Relaxed structures from a DFT study of a regular O atom (as a self-trapping site) near the interface of amorphous HfO2 on amorphous In3GaZn2O8

They can include metastable forms and reference structures, such as a clean host or a free molecule. Learned potentials proposed many of the starting structures, and made any amorphous part.

A periodic cell (Ga20Hf80In60O320Zn40, charge +2), relaxed in HSE06:
520
Lattice="11 11 0 -11 11 0 0 0 26.6804" pbc="T T T"
O 4.317 5.809 0.339
In 1.701 9.28 0.274
O 4.344 16.786 0.322
In 1.723 20.257 0.276
O -5.909 11.017 0.477
O 5.068 11.029 0.533
Ga 0.828 4.097 0.743
O -7.509 8.303 0.699
O 3.461 8.313 0.726
Ga 0.831 15.096 0.761
O -0.497 5.42 0.908
O -0.513 16.396 0.872
In -1.358 1.846 0.96
In -1.359 12.817 0.962
O 0.381 7.826 1.118
Zn -5.901 12.874 1.093
Zn 5.082 12.893 1.116
O 0.412 18.794 1.118
O -3.967 5.315 1.422
Zn -4.105 7.394 1.399
Zn 6.903 7.413 1.413
O -3.964 16.318 1.414
O -3.585 9.723 1.453
O 7.424 9.691 1.48
O -2.159 7.379 1.554
O -2.141 18.378 1.563
In -1.396 9.408 1.79
In -1.391 20.418 1.799
O 0.605 2.604 1.901
In -6.136 9.536 1.947
O 0.695 10.243 1.91
In -9.094 11.961 1.918
O 0.597 13.606 1.906
O 0.699 21.232 1.89
O 1.931 5.086 1.957
In 4.844 9.539 1.98
In 1.901 11.965 1.967
O 1.934 16.089 1.966
In 3.651 6.544 2.128
In 3.667 17.542 2.101
In -2.098 16.289 2.342
In -2.104 5.288 2.352
Ga 0.718 6.482 2.387
Zn -3.778 11.406 2.401
Zn 7.221 11.417 2.355
O -7.424 13.16 2.415
O 3.569 13.17 2.441
Zn -5.061 15.138 2.428
Ga 0.746 17.489 2.413
O -1.766 11.42 2.48
O 9.238 11.429 2.484
O -4.539 13.289 2.503
O 6.454 13.296 2.521
Zn 5.949 15.143 2.454
O -5.615 7.642 2.741
O -1.82 3.226 2.765
O 5.378 7.641 2.751
O -1.821 14.227 2.763
O -7.885 10.424 2.894
O 3.108 10.426 2.937
Zn 3.026 3.826 3.253
O 2.1 7.38 3.259
Zn 3.03 14.838 3.276
O 2.132 18.394 3.257
O 4.61 5.045 3.433
O 4.608 16.056 3.436
O -0.518 6.001 3.647
O -5.254 10.704 3.569
O 5.758 10.716 3.569
O -0.506 16.99 3.643
In 1.515 9.269 3.701
In 1.53 20.282 3.695
Zn -6.808 11.857 3.846
O -0.763 9.114 3.882
Zn 4.207 11.865 3.862
O -0.747 20.112 3.883
In 0.006 3.357 4.001
Zn -3.222 13.478 3.971
Zn 7.781 13.463 3.98
In 0.002 14.367 4.005
O -3.114 5.634 4.237
O -3.1 16.639 4.236
O 0.653 1.286 4.31
O 0.652 12.293 4.307
In -1.07 11.129 4.529
In 9.93 11.129 4.53
O 1.852 4.002 4.739
In -5.246 6.591 4.66
In 5.76 6.59 4.659
In -1.783 7.402 4.672
In -1.776 18.403 4.668
O 1.846 15.01 4.752
O -3.741 8.108 4.864
O 7.266 8.109 4.862
O -3.011 11.686 4.923
O 7.994 11.686 4.941
In -4.392 9.937 5.343
In 6.613 9.94 5.34
O -7.552 12.31 5.508
O 3.448 12.322 5.518
O -1.205 3.679 5.633
O -1.206 14.678 5.638
O 3.814 6.91 5.661
O -9.169 9.308 5.743
O 1.825 9.3 5.747
O -3.937 14.107 5.679
O 7.06 14.104 5.687
O 3.813 17.91 5.672
Ga -2.918 4.665 5.854
Ga -2.912 15.668 5.853
In 2.591 5.262 6.21
In 2.591 16.263 6.228
O -4.691 5.524 6.349
O -6.278 9.706 6.338
O 4.719 9.708 6.331
In -9.491 12.106 6.259
In 1.509 12.109 6.26
O -4.685 16.524 6.345
Ga -7.669 8.468 6.517
Ga 3.331 8.466 6.514
O -0.369 11.019 6.53
O 10.631 11.015 6.533
O -1.119 7.912 6.554
O -1.109 18.905 6.553
Ga -6.762 11.405 6.917
Ga 4.237 11.404 6.92
In -3.386 12.434 6.939
Zn -5.498 14.599 6.865
Zn 5.5 14.599 6.878
Zn 0.297 9.156 6.98
In 7.608 12.43 6.953
Zn 0.3 20.157 6.977
O -3.566 10.371 7.207
O 7.427 10.364 7.212
O -5.445 12.572 7.391
O 5.551 12.571 7.4
O 3.828 4.26 7.481
O -2.193 5.296 7.455
O 1.013 5.493 7.481
O 3.827 15.262 7.497
O -2.192 16.297 7.459
O 1.006 16.495 7.488
In -0.436 3.956 7.66
In -0.437 14.954 7.668
O 0.833 2.233 7.921
Ga -1.859 7.027 7.943
O -8.28 11.277 7.92
O 2.717 11.275 7.92
O 0.833 13.233 7.925
Ga -1.852 18.027 7.945
O -1.933 2.3 8.07
O -1.936 13.298 8.071
Zn -4.652 6.055 8.167
O 2.805 8.095 8.246
Zn -4.636 17.046 8.166
O 2.799 19.1 8.248
In -0.714 11.563 8.57
In 10.284 11.564 8.569
O -3.471 7.547 8.739
O 7.535 7.541 8.742
O -4.672 15.076 8.804
O 6.325 15.084 8.809
O 0.463 9.749 8.868
O 0.458 20.749 8.869
Zn 1.465 6.702 8.974
Zn 1.464 17.703 8.979
In 7.021 9.646 9.09
In -3.971 9.652 9.086
O -0.597 7.002 9.289
O -0.597 18.006 9.301
Zn -5.582 12.322 9.401
Zn 5.414 12.313 9.412
Zn -8.876 12.913 9.353
Zn 2.126 12.912 9.357
In 4.296 4.456 9.524
In -8.405 9.771 9.529
In 2.6 9.768 9.525
In 4.298 15.456 9.543
O -5.983 10.387 9.575
O 5.009 10.379 9.579
In -2.99 3.353 9.745
O -1.973 10.029 9.742
O 9.02 10.026 9.745
O -3.72 12.251 9.74
O 7.279 12.253 9.728
O -0.973 4.221 9.79
O -5.745 6.417 9.824
O 5.26 6.407 9.823
In -2.991 14.345 9.752
O -0.979 15.22 9.795
O -7.022 13.449 9.885
O 3.978 13.446 9.891
O 2.656 5.636 10.251
Ga -0.506 8.78 10.259
O 2.652 16.642 10.255
Ga -0.514 19.785 10.26
O -0.588 1.177 10.523
O -0.586 12.18 10.522
O 1.316 8.012 10.715
O -8.693 11.43 10.744
O 2.312 11.427 10.746
O 1.331 19.027 10.716
Ga -1.207 5.887 10.779
Ga -1.213 16.883 10.786
In -4.005 7.039 10.974
In 6.993 7.031 10.973
In 3.771 7.165 11.123
In 3.762 18.178 11.123
O 1.641 2.944 11.189
O -3 5.255 11.166
O 6.628 9.044 11.163
O -4.358 9.059 11.165
In 8.504 11.573 11.249
O 1.64 13.942 11.19
O -3.006 16.246 11.175
O -1.843 7.645 11.323
In -2.487 11.566 11.253
O -1.852 18.639 11.334
O 3.558 9.124 11.546
Ga -5.837 10.124 11.522
Ga 5.148 10.108 11.533
In -0.398 3.012 11.567
O -7.423 9.141 11.561
In -0.397 14.009 11.573
O -2.489 2.693 11.768
Zn -10.261 11.36 11.838
Zn 0.747 11.363 11.84
O -2.491 13.689 11.78
In -7.45 12.904 11.914
In 3.556 12.898 11.922
O 4.032 4.039 12.13
In 2.025 4.766 12.104
O -0.205 9.668 12.091
O 4.034 15.043 12.116
In 2.027 15.762 12.105
O -0.214 20.664 12.09
O -0.133 5.213 12.171
O -5.582 11.871 12.238
O 5.414 11.854 12.233
O -0.136 16.212 12.176
O -5.608 6.729 12.537
O 5.396 6.721 12.55
In 1.316 8.301 12.787
In 1.294 19.292 12.789
Zn -2.96 4.197 12.9
Zn -2.965 15.189 12.91
O -2.946 10.693 13.037
O 8.046 10.684 13.023
In -1.885 8.779 13.077
In -1.901 19.782 13.08
O -0.172 1.502 13.161
O 2.583 6.571 13.192
O -0.173 12.497 13.159
O 2.581 17.577 13.182
Ga 4.961 5.074 13.281
Ga 4.974 16.075 13.265
O -8.374 11.992 13.565
O 2.621 11.994 13.574
O 5.187 9.827 13.68
O -5.783 9.853 13.7
O -4.61 15.092 13.837
O 6.388 15.075 13.804
O -0.306 7.473 13.866
O -0.325 18.465 13.87
O 1.236 3.922 13.956
Zn -5.13 8.034 13.952
Zn 5.851 8.024 13.976
O 1.231 14.919 13.954
O -3.273 7.735 14.096
O 7.717 7.78 14.156
Hf -4.638 11.415 14.197
Hf 6.36 11.377 14.204
Zn -7.638 10.332 14.286
Zn 3.366 10.35 14.333
O -1.812 4.589 14.419
Hf -0.032 5.564 14.372
O -1.836 15.614 14.438
Hf -0.032 16.556 14.372
Hf 1.199 2.024 14.663
O 2.223 8.753 14.67
Zn -1.216 11.73 14.689
Zn 9.792 11.743 14.707
Hf 1.192 13.02 14.677
O 2.212 19.754 14.659
O 4.311 5.276 15.026
O 4.319 16.283 15.006
O -5.803 12.933 15.138
O 5.227 12.895 15.108
Hf 3.131 17.972 15.325
Hf 3.118 6.975 15.351
O -10.504 10.953 15.404
O 0.486 10.956 15.411
O 8.079 11.448 15.389
O -2.931 11.476 15.39
Zn -2.69 17.665 15.532
Zn -2.71 6.706 15.56
O -6.112 7.964 15.65
O -0.536 2.449 15.678
O 4.893 7.932 15.691
O -0.564 13.453 15.653
O 1.481 5.882 15.841
Hf -5.198 14.893 15.787
Hf 5.819 14.882 15.77
O 1.488 16.898 15.816
O 5.879 10.711 16.193
O -5.124 10.789 16.22
O -8.498 13.37 16.21
O 2.465 13.359 16.229
O -0.997 5.95 16.258
O -7.869 10.686 16.263
O 3.126 10.7 16.302
O -0.985 16.93 16.271
Hf -1.759 3.863 16.431
O -4.039 5.431 16.381
O -3.531 13.816 16.419
O 7.479 13.794 16.402
O -4.04 16.428 16.416
Hf -1.742 14.85 16.453
Hf -9.639 9.719 16.662
Hf 1.372 9.737 16.676
Hf -6.685 12.151 16.822
Hf 4.346 12.196 16.839
O -3.362 7.936 17.049
O 7.664 7.84 17.116
Hf -5.191 8.91 17.168
Hf 5.824 8.882 17.203
O 2.487 7.8 17.282
Hf -3.223 11.924 17.317
Hf 7.775 11.903 17.311
O 4.653 14.374 17.341
O 2.496 18.811 17.272
O -0.203 8.293 17.387
O -0.187 19.29 17.365
O -6.338 14.495 17.451
O 0.102 4.116 17.601
Hf 0.638 6.423 17.649
O 0.156 15.115 17.604
Hf 0.665 17.406 17.637
O -1.553 10.695 17.68
O 9.476 10.683 17.663
Hf 1.938 3.312 17.862
Hf 2.046 14.31 17.904
O -2.375 4.645 18.223
O -1.75 13.099 18.24
O -1.768 2.065 18.263
Hf -3.92 6.012 18.343
Hf -1.963 8.805 18.337
O 5.933 12.235 18.326
O -2.35 15.676 18.259
Hf -3.84 17.054 18.334
Hf -1.931 19.819 18.334
O -5.689 7.393 18.415
O -5.034 12.303 18.41
O 5.362 7.262 18.47
O 4.525 9.795 18.514
O -6.524 9.894 18.506
O -3.799 10.003 18.517
O 7.229 9.985 18.506
O -9.709 10.667 18.471
O 1.275 10.675 18.479
O -7.689 12.84 18.627
O 2.18 5.137 18.715
O 3.363 12.868 18.678
O 2.2 16.186 18.701
O 0.88 2.128 19.11
O 0.899 13.143 19.119
Hf -0.525 0.573 19.229
Hf -0.516 11.576 19.225
O 5.968 15.805 19.313
Hf -0.973 3.677 19.446
Hf -7.388 8.127 19.366
Hf 3.619 8.111 19.406
Hf -6.007 13.905 19.403
Hf 5.246 13.984 19.447
Hf -0.888 14.689 19.44
O -0.308 5.877 19.511
O -2.652 7.188 19.484
O -0.276 16.908 19.507
O -2.631 18.2 19.509
O -4.724 15.579 19.606
O 1.525 7.708 19.76
O 1.528 18.74 19.769
O -0.994 9.488 19.999
Hf -5.116 10.615 20.002
Hf 5.888 10.666 20.02
O -0.968 20.472 19.997
Hf -8.522 11.643 20.072
Hf 2.488 11.687 20.103
O -4.144 14.368 20.16
O 6.837 13.46 20.505
Hf 1.528 5.763 20.639
O 3.641 6.514 20.645
Hf 1.563 16.785 20.632
O 3.643 17.55 20.637
O -1.157 1.937 20.718
O -2.277 4.517 20.746
O -8.247 9.73 20.74
O 2.715 9.717 20.728
O 4.52 12.016 20.72
O -6.375 12.141 20.67
O -1.176 12.968 20.698
O -2.126 15.562 20.804
O -5.911 8.999 20.906
O 5.058 9.012 20.917
O 0.498 3.983 21.028
O -10.349 11.189 20.99
O 0.623 11.198 21.005
O 0.549 14.988 21.024
Hf -1.702 6.366 21.145
O -6.751 14.733 21.13
O 4.306 14.684 21.149
Hf -1.648 17.425 21.14
Hf 0.703 9.081 21.186
Hf 0.728 20.087 21.204
O 7.335 10.636 21.34
O -3.665 10.738 21.327
O -8.664 12.908 21.684
O 2.301 12.918 21.731
O 0.111 6.991 21.879
O 0.137 18.007 21.895
Hf 7.474 14.51 21.999
Hf 0.343 2.155 22.075
O -2.963 7.652 22.073
Hf 0.313 13.159 22.097
O -2.908 18.642 22.142
Hf -3.385 14.763 22.155
Hf 4.404 16.496 22.227
Hf 4.352 5.539 22.29
O -4.583 5.239 22.38
O -4.615 16.328 22.403
O 2.243 5.646 22.549
O 2.275 16.67 22.538
Hf -7.074 9.145 22.607
Hf 3.891 9.174 22.609
Hf -2.785 9.572 22.613
Hf -6.825 13.179 22.642
Hf 8.229 9.576 22.664
Hf 4.156 13.158 22.659
O 1.956 8.585 22.821
O -0.776 9.411 22.787
O 1.986 19.588 22.825
O -0.753 20.43 22.795
O -4.703 13.401 23.045
O -2.144 5.412 23.08
O -6.766 11.06 23.069
O 4.217 11.058 23.132
O -2.231 16.332 23.119
O -2.109 2.655 23.272
O -6.181 7.377 23.266
O 4.774 7.412 23.287
O 6.195 13.377 23.255
O -1.997 13.666 23.266
O 4.04 15.06 23.634
O 0.616 0.699 23.713
O 0.598 11.701 23.726
O -6.915 15.042 23.65
O 0.432 3.267 23.802
Hf -3.746 6.641 23.79
Hf 1.332 6.897 23.832
O 0.483 14.278 23.827
Hf 1.368 17.897 23.831
Hf -3.769 17.686 23.854
O -3.728 8.722 24.217
O -2.364 10.961 24.18
O 8.639 10.961 24.229
O 7.258 8.729 24.25
Hf -1.279 4.235 24.534
O -7.782 12.834 24.528
Hf -3.427 12.718 24.61
O 3.219 12.846 24.571
Hf -1.21 15.212 24.582
Hf -0.494 10.264 24.683
Hf 7.545 12.735 24.677
Hf -0.476 21.279 24.695
O -7.212 9.224 24.817
O -0.075 5.935 24.909
O 3.727 9.238 24.861
O 6.145 11.236 24.948
O -4.861 11.283 24.888
O -0.088 16.953 24.872
O -5.239 5.82 24.995
O 5.734 5.842 25.015
O 2.809 6.325 25.029
O 2.815 17.328 25.05
O 0.583 8.528 25.24
Hf -6.865 11.14 25.241
O 0.602 19.536 25.244
Hf 1.178 1.929 25.253
Hf 4.14 11.145 25.282
Hf 1.193 12.899 25.277
O -3 14.566 25.369
O -2.955 3.545 25.477
O -2.604 6.319 25.47
O -2.609 17.361 25.492
Hf 3.855 4.375 25.623
Hf -6.497 7.405 25.594
Hf 4.462 7.437 25.627
Hf 3.852 15.346 25.604
Hf 7.295 9.942 26.097
Hf -3.721 9.953 26.069
O -0.13 0.603 26.189
O -0.401 3.148 26.195
O -1.725 9.192 26.195
O -0.133 11.565 26.196
O -0.422 14.115 26.202
O -1.697 20.194 26.215
O 2.169 3.532 26.271
Zn -4.244 4.707 26.3
O 2.151 14.54 26.277
Zn -4.236 15.707 26.296
Hf -0.991 7.142 26.357
O -5.736 14.222 26.418
O 5.267 14.194 26.399
Hf -0.972 18.151 26.365
O -4.931 8.321 26.527
O 6.053 8.325 26.54
O -8.597 11.31 26.493
O 2.393 11.332 26.524
O -3.01 12.014 26.546
O 7.973 11.992 26.618
